Relaxed point defects in NiSi (Pnma)

Each is one defect in a periodic cell, named by the atoms that it adds and removes. Nearby atoms may have rearranged, and its site needn't be the most stable one. Unless it was free, the lattice is the bulk crystal's, which may come from another functional.

One interstitial Ni atom (Ni33Si32), relaxed in r2SCAN with the lattice free:
65
Lattice="5.0879 6.8034 5.5754 5.101 6.8034 -5.5877 -5.0879 6.8034 -5.5754" pbc="T T T"
Si 0.929 11.055 -7.889
Si 0.936 14.462 -7.876
Ni -2.553 9.27 -7.354
Ni 2.521 9.368 -7.3
Ni 2.521 12.741 -7.3
Ni 2.521 16.147 -7.316
Ni 0.011 9.326 -6.622
Ni 0.011 12.784 -6.622
Si -1.401 11.055 -6.154
Si 3.464 7.649 -6.056
Si 3.464 14.461 -6.056
Si 3.47 17.858 -6.077
Si -1.624 7.657 -6.035
Si 3.471 11.055 -6.033
Si 1.67 9.343 -5.085
Si 1.67 12.766 -5.085
Ni 5.119 7.606 -4.504
Ni 0.055 7.654 -4.517
Ni 0.083 11.055 -4.495
Ni 5.119 14.504 -4.504
Ni 5.141 17.858 -4.521
Ni 5.042 11.055 -4.391
Ni -2.48 7.607 -3.806
Ni 2.59 7.646 -3.846
Ni 2.583 11.055 -3.829
Ni 2.59 14.463 -3.846
Si -0.908 5.947 -3.272
Si 4.194 5.936 -3.251
Si -0.911 9.364 -3.267
Si 4.194 16.173 -3.251
Si 4.177 9.316 -3.236
Si 4.177 12.794 -3.236
Si 0.864 4.251 -2.486
Si 0.903 7.668 -2.325
Si 0.924 11.055 -2.29
Si 6.014 11.055 -2.269
Si 0.903 14.442 -2.325
Si 6.024 14.45 -2.301
Ni 2.535 6.036 -1.779
Ni 2.502 9.341 -1.719
Ni 2.502 12.768 -1.719
Ni 7.609 12.766 -1.741
Ni -0.073 2.499 -1.071
Ni -0.073 6.004 -1.071
Ni -0.04 9.362 -1.052
Ni -0.04 12.748 -1.052
Ni 5.053 9.343 -1.041
Ni 5.053 12.766 -1.041
Ni 1.557 4.251 -0.471
Si 3.464 7.649 -0.459
Si 3.44 11.055 -0.497
Si 6.743 9.349 0.462
Si 1.636 9.366 0.477
Si 1.637 12.743 0.477
Si 6.743 12.76 0.462
Si 1.577 2.391 0.59
Si 1.577 6.112 0.59
Ni 5.12 11.055 1.001
Ni 5.143 7.653 1.058
Ni 2.58 11.055 1.729
Ni 7.7 11.055 1.685
Ni 2.581 4.251 1.789
Ni 2.608 7.699 1.769
Si 4.177 5.942 2.309
Si 4.18 9.359 2.303
